Relaxed structures from a DFT study of MoF3 adsorbed on Si-terminated Mo3Si(110)

They can include metastable forms and reference structures, such as a clean host or a free molecule. Learned potentials proposed many of the starting structures, and made any amorphous part.

A slab (F3Mo49Si24), relaxed in rev-vdW-DF2 with the first 32 atoms held:
76
Lattice="11.9807 0 0 -3.9936 11.2955 0 0 0 22.5" pbc="T T F"
Si 5.99 0 6
Si 9.984 1.412 6
Si 1.997 2.824 6
Si 5.99 4.236 6
Si -1.997 5.648 6
Si 1.997 7.06 6
Si 5.99 8.472 6
Si -1.997 9.884 6
Mo 0.499 0.706 6.865
Mo 3.494 0.706 6.865
Mo -0.499 3.53 6.865
Mo 8.486 3.53 6.865
Mo 4.493 6.354 6.865
Mo 7.488 6.354 6.865
Mo 0.499 9.178 6.865
Mo 3.494 9.178 6.865
Mo 7.987 0.706 7.729
Mo 5.99 2.118 7.729
Mo 3.994 3.53 7.729
Mo 1.997 4.942 7.729
Mo 0 6.354 7.729
Mo -1.997 7.766 7.729
Mo 7.987 9.178 7.729
Mo 5.99 10.589 7.729
Mo 1.498 2.118 8.594
Mo 10.483 2.118 8.594
Mo 6.489 4.942 8.594
Mo 9.485 4.942 8.594
Mo 2.496 7.766 8.594
Mo 5.491 7.766 8.594
Mo -1.498 10.589 8.594
Mo 1.498 10.589 8.594
Si 3.987 1.396 9.445
Si 7.997 2.838 9.438
Si -0.013 4.224 9.445
Si 4.008 5.669 9.448
Si 7.985 7.054 9.426
Si 0.01 8.486 9.438
Si 3.989 9.88 9.426
Si 0 0.001 9.451
Mo 9.422 0.625 10.324
Mo 6.547 0.798 10.309
Mo 5.415 3.477 10.329
Mo 2.534 3.584 10.27
Mo 1.473 6.264 10.329
Mo -1.43 6.439 10.309
Mo -2.552 9.091 10.324
Mo 6.536 9.243 10.368
Mo 8.005 4.951 11.144
Mo 6.021 6.358 11.128
Mo 3.988 7.796 11.128
Mo 1.999 9.197 11.144
Mo 1.988 0.696 11.174
Mo -0.007 2.106 11.174
Mo 9.991 3.523 11.165
Mo -0.009 10.594 11.165
Mo 4.468 2.111 12.099
Mo 7.521 2.2 12.104
Mo 0.5 4.916 12.099
Mo 3.584 5.069 12.12
Mo 8.45 7.69 12.092
Mo -0.433 7.824 12.104
Mo 4.433 10.531 12.092
Mo 7.517 10.631 12.129
Si 6.031 0.084 12.683
Si 9.927 1.344 12.699
Si 2.06 2.913 12.684
Si -1.931 5.714 12.683
Si -2.042 9.807 12.699
Si 6.023 4.214 12.772
Si 1.965 7.083 12.772
Si 5.971 8.444 12.777
Mo 4.614 6.525 13.799
F 6.217 5.042 14.286
F 2.681 7.542 14.286
F 4.485 6.342 15.671

A slab (F3Mo49Si24), relaxed in rev-vdW-DF2 with the first 32 atoms held:
76
Lattice="11.9807 0 0 -3.9936 11.2955 0 0 0 22.5" pbc="T T F"
Si 5.99 0 6
Si 9.984 1.412 6
Si 1.997 2.824 6
Si 5.99 4.236 6
Si -1.997 5.648 6
Si 1.997 7.06 6
Si 5.99 8.472 6
Si -1.997 9.884 6
Mo 0.499 0.706 6.865
Mo 3.494 0.706 6.865
Mo -0.499 3.53 6.865
Mo 8.486 3.53 6.865
Mo 4.493 6.354 6.865
Mo 7.488 6.354 6.865
Mo 0.499 9.178 6.865
Mo 3.494 9.178 6.865
Mo 7.987 0.706 7.729
Mo 5.99 2.118 7.729
Mo 3.994 3.53 7.729
Mo 1.997 4.942 7.729
Mo 0 6.354 7.729
Mo -1.997 7.766 7.729
Mo 7.987 9.178 7.729
Mo 5.99 10.589 7.729
Mo 1.498 2.118 8.594
Mo 10.483 2.118 8.594
Mo 6.489 4.942 8.594
Mo 9.485 4.942 8.594
Mo 2.496 7.766 8.594
Mo 5.491 7.766 8.594
Mo -1.498 10.589 8.594
Mo 1.498 10.589 8.594
Si 0.02 0.013 9.438
Si 3.98 1.395 9.438
Si 8 2.838 9.435
Si -0.02 4.224 9.441
Si 4.002 5.654 9.432
Si 0 8.474 9.448
Si 3.986 9.878 9.431
Si 7.987 7.061 9.452
Mo 9.418 0.631 10.315
Mo 6.547 0.795 10.317
Mo 5.435 3.441 10.316
Mo 2.561 3.605 10.314
Mo 1.434 6.273 10.293
Mo -1.466 6.443 10.341
Mo -2.531 9.092 10.347
Mo 6.553 9.261 10.29
Mo 3.996 7.766 11.137
Mo 2 0.699 11.179
Mo 0.001 2.116 11.159
Mo 9.978 3.53 11.177
Mo 7.986 4.939 11.157
Mo 5.976 6.341 11.16
Mo 2.016 9.191 11.155
Mo -0.001 10.586 11.159
Mo 4.453 2.054 12.109
Mo 7.528 2.178 12.112
Mo 0.481 4.862 12.061
Mo 3.547 4.989 12.107
Mo 4.442 10.539 12.108
Mo 7.514 10.671 12.056
Mo 8.409 7.636 12.225
Mo -0.407 7.905 12.214
Si 5.988 8.559 12.649
Si 6.029 0.06 12.693
Si 9.932 1.347 12.689
Si 2.052 2.884 12.688
Si 5.954 4.173 12.694
Si -1.902 5.695 12.724
Si 2.011 6.972 12.652
Si -2.09 9.822 12.755
Mo -1.972 7.684 14.277
F 8.008 7.572 14.411
F 0 8.067 14.39
F -1.843 6.744 15.936

A slab (F3Mo49Si24), relaxed in rev-vdW-DF2 with the first 32 atoms held:
76
Lattice="11.9807 0 0 -3.9936 11.2955 0 0 0 22.5" pbc="T T F"
Si 5.99 0 6
Si 9.984 1.412 6
Si 1.997 2.824 6
Si 5.99 4.236 6
Si -1.997 5.648 6
Si 1.997 7.06 6
Si 5.99 8.472 6
Si -1.997 9.884 6
Mo 0.499 0.706 6.865
Mo 3.494 0.706 6.865
Mo -0.499 3.53 6.865
Mo 8.486 3.53 6.865
Mo 4.493 6.354 6.865
Mo 7.488 6.354 6.865
Mo 0.499 9.178 6.865
Mo 3.494 9.178 6.865
Mo 7.987 0.706 7.729
Mo 5.99 2.118 7.729
Mo 3.994 3.53 7.729
Mo 1.997 4.942 7.729
Mo 0 6.354 7.729
Mo -1.997 7.766 7.729
Mo 7.987 9.178 7.729
Mo 5.99 10.589 7.729
Mo 1.498 2.118 8.594
Mo 10.483 2.118 8.594
Mo 6.489 4.942 8.594
Mo 9.485 4.942 8.594
Mo 2.496 7.766 8.594
Mo 5.491 7.766 8.594
Mo -1.498 10.589 8.594
Mo 1.498 10.589 8.594
Si 0.015 0.006 9.443
Si 3.989 1.392 9.444
Si 7.988 2.84 9.443
Si -0.005 4.229 9.442
Si 4.003 5.659 9.438
Si 7.971 7.049 9.444
Si 0.008 8.484 9.438
Si 3.97 9.85 9.466
Mo 9.456 0.665 10.248
Mo 6.565 0.76 10.334
Mo 5.432 3.44 10.309
Mo 2.557 3.608 10.315
Mo 1.445 6.28 10.332
Mo -1.445 6.437 10.315
Mo -2.561 9.092 10.309
Mo 6.515 9.267 10.334
Mo 1.999 0.714 11.162
Mo 0.014 2.127 11.162
Mo 9.988 3.546 11.162
Mo 7.993 4.946 11.162
Mo 5.981 6.338 11.168
Mo 3.98 7.721 11.198
Mo 1.959 9.15 11.197
Mo -0.012 10.576 11.168
Mo 4.46 2.04 12.115
Mo 7.521 2.132 12.095
Mo 0.462 4.888 12.096
Mo 3.539 4.986 12.092
Mo 8.424 7.71 12.115
Mo -0.472 7.822 12.093
Mo 4.438 10.513 12.109
Mo 7.491 10.626 12.095
Si 9.949 1.363 12.67
Si 2.048 2.891 12.693
Si 5.949 4.148 12.682
Si -1.951 5.718 12.693
Si -2.065 9.815 12.682
Si 5.958 0.051 12.815
Si 1.93 6.967 12.833
Si 6.05 8.458 12.815
Mo 3.465 9.136 13.577
F 5.331 8.178 14.416
F 1.938 10.575 14.418
F 2.161 7.29 14.502

A slab (F3Mo49Si24), relaxed in rev-vdW-DF2 with the first 32 atoms held:
76
Lattice="11.9807 0 0 -3.9936 11.2955 0 0 0 22.5" pbc="T T F"
Si 5.99 0 6
Si 9.984 1.412 6
Si 1.997 2.824 6
Si 5.99 4.236 6
Si -1.997 5.648 6
Si 1.997 7.06 6
Si 5.99 8.472 6
Si -1.997 9.884 6
Mo 0.499 0.706 6.865
Mo 3.494 0.706 6.865
Mo -0.499 3.53 6.865
Mo 8.486 3.53 6.865
Mo 4.493 6.354 6.865
Mo 7.488 6.354 6.865
Mo 0.499 9.178 6.865
Mo 3.494 9.178 6.865
Mo 7.987 0.706 7.729
Mo 5.99 2.118 7.729
Mo 3.994 3.53 7.729
Mo 1.997 4.942 7.729
Mo 0 6.354 7.729
Mo -1.997 7.766 7.729
Mo 7.987 9.178 7.729
Mo 5.99 10.589 7.729
Mo 1.498 2.118 8.594
Mo 10.483 2.118 8.594
Mo 6.489 4.942 8.594
Mo 9.485 4.942 8.594
Mo 2.496 7.766 8.594
Mo 5.491 7.766 8.594
Mo -1.498 10.589 8.594
Mo 1.498 10.589 8.594
Si 0.014 0.009 9.438
Si 3.997 1.407 9.45
Si 7.986 2.807 9.414
Si -0.01 4.232 9.428
Si 4.016 5.66 9.449
Si 7.981 7.064 9.441
Si -0.002 8.478 9.448
Si 3.982 9.873 9.443
Mo 9.405 0.635 10.314
Mo 6.554 0.799 10.332
Mo 2.553 3.615 10.306
Mo 1.433 6.274 10.304
Mo -2.561 9.088 10.329
Mo 6.57 9.247 10.31
Mo 5.468 3.454 10.354
Mo -1.489 6.435 10.361
Mo 7.995 4.914 11.05
Mo 0.02 2.112 11.148
Mo 9.994 3.496 11.104
Mo 2.007 0.699 11.164
Mo 6.015 6.37 11.184
Mo 3.982 7.763 11.153
Mo 1.992 9.192 11.164
Mo 0.002 10.589 11.175
Mo 4.446 2.055 12.099
Mo 0.454 4.874 12.084
Mo 3.498 5.008 12.091
Mo -0.459 7.838 12.089
Mo 4.427 10.559 12.107
Mo 7.543 10.64 12.095
Mo 7.644 2.332 12.179
Mo 8.355 7.575 12.229
Si 6.06 0.123 12.711
Si 9.988 1.333 12.671
Si 2.044 2.887 12.684
Si 5.87 4.267 12.748
Si -1.931 5.583 12.744
Si 1.935 7.003 12.684
Si 5.967 8.596 12.662
Si -2.066 9.776 12.707
Mo 7.896 5.216 13.882
F 8.053 3.1 14.149
F 7.868 7.21 14.315
F 8.355 5.093 15.709

A slab (F3Mo49Si24), relaxed in rev-vdW-DF2 with the first 32 atoms held:
76
Lattice="11.9807 0 0 -3.9936 11.2955 0 0 0 22.5" pbc="T T F"
Si 5.99 0 6
Si 9.984 1.412 6
Si 1.997 2.824 6
Si 5.99 4.236 6
Si -1.997 5.648 6
Si 1.997 7.06 6
Si 5.99 8.472 6
Si -1.997 9.884 6
Mo 0.499 0.706 6.865
Mo 3.494 0.706 6.865
Mo -0.499 3.53 6.865
Mo 8.486 3.53 6.865
Mo 4.493 6.354 6.865
Mo 7.488 6.354 6.865
Mo 0.499 9.178 6.865
Mo 3.494 9.178 6.865
Mo 7.987 0.706 7.729
Mo 5.99 2.118 7.729
Mo 3.994 3.53 7.729
Mo 1.997 4.942 7.729
Mo 0 6.354 7.729
Mo -1.997 7.766 7.729
Mo 7.987 9.178 7.729
Mo 5.99 10.589 7.729
Mo 1.498 2.118 8.594
Mo 10.483 2.118 8.594
Mo 6.489 4.942 8.594
Mo 9.485 4.942 8.594
Mo 2.496 7.766 8.594
Mo 5.491 7.766 8.594
Mo -1.498 10.589 8.594
Mo 1.498 10.589 8.594
Si 0.008 0.01 9.436
Si 3.995 1.405 9.444
Si 8 2.826 9.438
Si -0.014 4.226 9.431
Si 4.014 5.66 9.445
Si -0.002 8.483 9.445
Si 3.987 9.876 9.441
Si 7.97 7.05 9.457
Mo 9.415 0.635 10.32
Mo 6.555 0.799 10.334
Mo 5.46 3.46 10.347
Mo 2.552 3.608 10.3
Mo 1.433 6.283 10.295
Mo -1.482 6.427 10.337
Mo -2.56 9.092 10.324
Mo 6.561 9.247 10.312
Mo 8.003 4.923 11.131
Mo 1.994 0.694 11.159
Mo 0.009 2.115 11.153
Mo 10 3.526 11.159
Mo 5.998 6.361 11.207
Mo 3.985 7.762 11.153
Mo 2.003 9.195 11.16
Mo 0.001 10.593 11.17
Mo 4.424 2.036 12.088
Mo 0.483 4.874 12.067
Mo 3.472 5.007 12.083
Mo -0.453 7.834 12.075
Mo 4.436 10.553 12.115
Mo 7.538 10.644 12.098
Mo 7.575 2.232 12.155
Mo 8.404 7.634 12.182
Si 6.042 0.095 12.708
Si 9.969 1.337 12.683
Si 2.037 2.87 12.678
Si 1.937 7.012 12.678
Si 5.983 8.585 12.667
Si -2.056 9.785 12.7
Si 5.769 4.193 12.761
Si -1.783 5.698 12.826
Mo 7.84 5.093 13.658
F 8.104 3.259 14.334
F 7.801 6.971 14.32
F 9.982 5.32 14.508
